Relaxed structures: Pm-3m LaAlO3(110) on Fm-3m ZrO2(110)

3 cells of LaAlO3(110) on 3 of ZrO2(110), with [1-11] along [1-1-2]; the film is strained by −4.8% and −4.8% in the plane and +2.7% along its normal. The learned potential PET-MAD placed the film on the substrate, for up to three pairs of terminations. DFT then relaxed up to 6 Å on each side of the interface, with the rest of the substrate held and the rest of the film rigid, and the same atoms of each slab alone.

The interface (21 Al, 21 La, 129 O and 33 Zr atoms), relaxed in r2SCAN+rVV10:
204
Lattice="3.5926 5.0807 0 -7.1852 5.0807 0 0 0 51.84" pbc="T T F"
O -5.389 3.863 6.744
O -1.797 3.863 6.744
O 1.796 3.863 6.744
O -5.389 6.308 6.745
O -1.796 6.308 6.745
O 1.797 6.308 6.745
Zr -3.592 5.079 7.008
Zr 0.001 5.079 7.008
Zr -3.592 10.16 7.008
Zr -1.795 2.539 8.399
Zr -5.387 7.62 8.399
Zr -1.795 7.62 8.399
O 0.001 1.272 8.581
O -3.591 3.796 8.58
O 0.002 3.796 8.58
O -3.592 6.353 8.581
O 0.001 6.353 8.581
O -3.591 8.877 8.58
Zr 0 0 10.448
O -1.796 1.271 10.375
O -5.389 3.819 10.375
O -1.796 3.819 10.375
O 1.797 3.819 10.375
Zr -3.593 5.081 10.448
Zr 0 5.081 10.448
O -5.388 6.352 10.375
O -1.796 6.352 10.375
O 0 1.27 12.163
Zr -1.796 2.54 12.163
Zr 1.796 2.54 12.163
O -3.593 3.81 12.163
O 0 3.81 12.163
O -3.593 6.351 12.163
O 0 6.351 12.163
Zr -1.796 7.621 12.163
O -3.593 8.891 12.163
Zr 0 0 13.96
O -1.796 1.27 13.96
O -5.389 3.811 13.96
O -1.796 3.811 13.96
O 1.796 3.81 13.96
Zr -3.593 5.081 13.96
Zr 0 5.081 13.96
O -5.389 6.351 13.96
O -1.796 6.351 13.96
O 0 1.27 15.756
Zr -1.796 2.54 15.756
Zr 1.796 2.54 15.756
O -3.593 3.81 15.756
O 0 3.81 15.756
O -3.593 6.351 15.756
O 0 6.351 15.756
Zr -1.796 7.621 15.756
O -3.593 8.891 15.756
Zr 0 0 17.552
O -1.796 1.27 17.552
O -5.389 3.811 17.552
O -1.796 3.811 17.552
O 1.796 3.81 17.552
Zr -3.593 5.081 17.552
Zr 0 5.081 17.552
O -5.389 6.351 17.552
O -1.796 6.351 17.552
O 0 1.27 19.349
Zr -1.796 2.54 19.349
Zr 1.796 2.54 19.349
O -3.593 3.81 19.349
O 0 3.81 19.349
O -3.593 6.351 19.349
O 0 6.351 19.349
Zr -1.796 7.621 19.349
O -3.593 8.891 19.349
O -1.799 3.799 21.05
O 1.695 3.825 21.147
Zr -7.072 5.078 21.124
Zr -0.09 5.12 21.141
O -5.337 6.319 21.085
O -1.723 1.253 21.18
O -5.294 3.746 21.181
Zr -3.615 5.006 21.188
O -1.938 6.308 21.252
Zr -1.825 2.548 22.842
O -0.027 6.502 22.805
O -3.546 8.884 22.778
Zr 1.771 2.686 22.85
O 0.192 1.295 22.977
O -0.2 3.93 23.02
O -3.328 3.958 23.134
Zr -1.931 7.449 23.189
O -3.87 6.432 23.302
O 1.835 3.833 24.475
O -1.748 1.474 24.59
Zr 3.521 5.07 24.598
Zr 0.241 5.233 24.641
O -1.699 5.944 24.653
O -1.92 8.863 24.729
Zr -3.818 5.074 25.029
O -5.925 6.033 25.868
O -2.75 3.704 26.105
O -0.146 4.219 26.32
O -3.479 6.677 26.393
O 2.571 5.061 26.495
La -0.681 2.152 27.304
O 0.436 6.432 27.293
O -4.497 4.577 27.519
Al -4.921 6.357 27.52
Al -3.605 3.04 27.61
Al 1.129 4.676 27.595
La -1.838 5.497 27.644
O 1.673 2.956 27.717
La -3.145 8.821 27.69
O -2.458 3.405 28.918
O -6.178 5.926 28.863
O -1.268 7.565 28.904
O -0.102 4.316 28.991
O 2.2 5.165 29.025
O -3.726 6.69 29.014
Al -0.128 0.45 30.299
La 1.656 2.967 30.296
Al -1.289 3.828 30.337
Al -2.515 7.188 30.346
O -3.111 8.89 30.255
O -0.695 2.15 30.398
La -4.317 4.681 30.352
O -1.912 5.509 30.368
La 0.512 6.359 30.378
O -2.519 3.405 31.698
O -0.114 4.265 31.724
O 2.306 5.083 31.723
O -6.074 5.91 31.669
O -3.699 6.799 31.727
O -1.316 7.651 31.694
La -0.712 2.13 33.081
Al -3.706 2.976 33.081
O 1.683 2.976 33.081
O -4.305 4.67 33.081
Al 1.084 4.67 33.081
La -1.91 5.517 33.081
Al -4.904 6.364 33.081
O 0.485 6.364 33.081
La -3.107 8.904 33.081
O -2.509 3.4 34.452
O -0.114 4.247 34.452
O 2.282 5.093 34.452
O -6.101 5.94 34.452
O -3.706 6.787 34.452
O -1.311 7.634 34.452
Al -0.114 0.436 35.822
O -0.712 2.13 35.822
La 1.683 2.976 35.822
Al -1.311 3.823 35.822
La -4.305 4.67 35.822
O -1.91 5.517 35.822
La 0.485 6.364 35.822
Al -2.509 7.21 35.822
O -3.107 8.904 35.822
O -2.509 3.4 37.193
O -0.114 4.247 37.193
O 2.282 5.093 37.193
O -6.101 5.94 37.193
O -3.706 6.787 37.193
O -1.311 7.634 37.193
La -0.712 2.13 38.564
Al -3.706 2.976 38.564
O 1.683 2.976 38.564
O -4.305 4.67 38.564
Al 1.084 4.67 38.564
La -1.91 5.517 38.564
Al -4.904 6.364 38.564
O 0.485 6.364 38.564
La -3.107 8.904 38.564
O -2.488 3.406 39.906
O -0.1 4.25 39.947
O 2.302 5.099 39.906
O -6.088 5.944 39.947
O -3.686 6.793 39.906
O -1.298 7.637 39.947
Al -0.105 0.439 41.32
O -0.704 2.132 41.3
La 1.672 2.973 41.258
Al -1.302 3.826 41.32
La -4.316 4.667 41.258
O -1.902 5.519 41.3
La 0.474 6.36 41.258
Al -2.5 7.213 41.32
O -3.099 8.906 41.3
O -2.571 3.375 42.578
O 2.219 5.069 42.578
O -3.769 6.762 42.578
O -0.114 4.245 42.746
O -6.102 5.939 42.746
O -1.312 7.632 42.746
Al -3.588 3.018 44.026
Al 1.202 4.711 44.026
Al -4.786 6.405 44.026
La -0.758 2.114 44.102
La -1.955 5.501 44.102
La -3.153 8.888 44.102
O 1.493 2.909 44.31
O -4.495 4.602 44.31
O 0.295 6.296 44.31
O -2.217 3.502 45.142
O 2.573 5.195 45.142
O -3.415 6.889 45.142

The strained slab of Pm-3m LaAlO3(110) alone (21 Al, 21 La and 63 O atoms), relaxed in r2SCAN+rVV10:
105
Lattice="3.5926 5.0807 0 -7.1852 5.0807 0 0 0 32" pbc="T T F"
O -2.218 3.517 6.663
O 2.572 5.21 6.663
O -3.415 6.904 6.663
O 1.504 2.928 7.514
O -4.484 4.621 7.514
O 0.307 6.315 7.514
La -0.744 2.133 7.673
La -1.941 5.52 7.673
La -3.139 8.907 7.673
Al -3.578 3.036 7.784
Al 1.213 4.73 7.784
Al -4.775 6.423 7.784
O -0.111 4.262 9.051
O -6.098 5.956 9.051
O -1.308 7.649 9.051
O -2.564 3.394 9.228
O 2.226 5.088 9.228
O -3.762 6.782 9.228
Al -0.101 0.455 10.489
O -0.699 2.149 10.504
La 1.678 2.989 10.535
Al -1.298 3.842 10.489
La -4.309 4.683 10.535
O -1.896 5.536 10.505
La 0.481 6.376 10.535
Al -2.496 7.229 10.489
O -3.094 8.923 10.505
O -2.482 3.424 11.91
O -0.092 4.269 11.861
O 2.308 5.117 11.91
O -6.079 5.962 11.861
O -3.679 6.811 11.91
O -1.289 7.656 11.861
La -0.708 2.146 13.258
Al -3.702 2.992 13.258
O 1.687 2.992 13.258
O -4.301 4.686 13.258
Al 1.088 4.686 13.258
La -1.906 5.533 13.258
Al -4.899 6.38 13.258
O 0.489 6.38 13.258
La -3.103 8.92 13.258
O -2.504 3.416 14.629
O -0.109 4.263 14.629
O 2.286 5.109 14.629
O -6.097 5.956 14.629
O -3.702 6.803 14.629
O -1.307 7.65 14.629
Al -0.109 0.452 16
O -0.708 2.146 16
La 1.687 2.992 16
Al -1.307 3.839 16
La -4.301 4.686 16
O -1.906 5.533 16
La 0.489 6.38 16
Al -2.504 7.226 16
O -3.103 8.92 16
O -2.504 3.416 17.371
O -0.109 4.263 17.371
O 2.286 5.109 17.371
O -6.097 5.956 17.371
O -3.702 6.803 17.371
O -1.307 7.65 17.371
La -0.708 2.146 18.741
Al -3.702 2.992 18.741
O 1.687 2.992 18.741
O -4.301 4.686 18.741
Al 1.088 4.686 18.741
La -1.906 5.533 18.741
Al -4.899 6.38 18.741
O 0.489 6.38 18.741
La -3.103 8.92 18.741
O -2.484 3.422 20.084
O -0.096 4.266 20.124
O 2.306 5.115 20.084
O -6.083 5.96 20.124
O -3.681 6.809 20.084
O -1.293 7.653 20.124
La 1.676 2.989 21.435
La -4.312 4.683 21.435
La 0.478 6.376 21.435
Al -0.1 0.454 21.498
O -0.7 2.148 21.478
Al -1.298 3.842 21.498
O -1.897 5.535 21.478
Al -2.495 7.229 21.498
O -3.095 8.922 21.478
O -2.567 3.391 22.755
O 2.223 5.085 22.755
O -3.764 6.778 22.755
O -0.11 4.261 22.923
O -6.098 5.954 22.923
O -1.308 7.648 22.923
Al -3.584 3.034 24.203
Al 1.206 4.727 24.203
Al -4.782 6.421 24.203
La -0.753 2.13 24.28
La -1.951 5.517 24.28
La -3.149 8.904 24.28
O 1.497 2.925 24.488
O -4.491 4.618 24.488
O 0.299 6.312 24.488
O -2.213 3.518 25.319
O 2.577 5.211 25.319
O -3.411 6.905 25.319
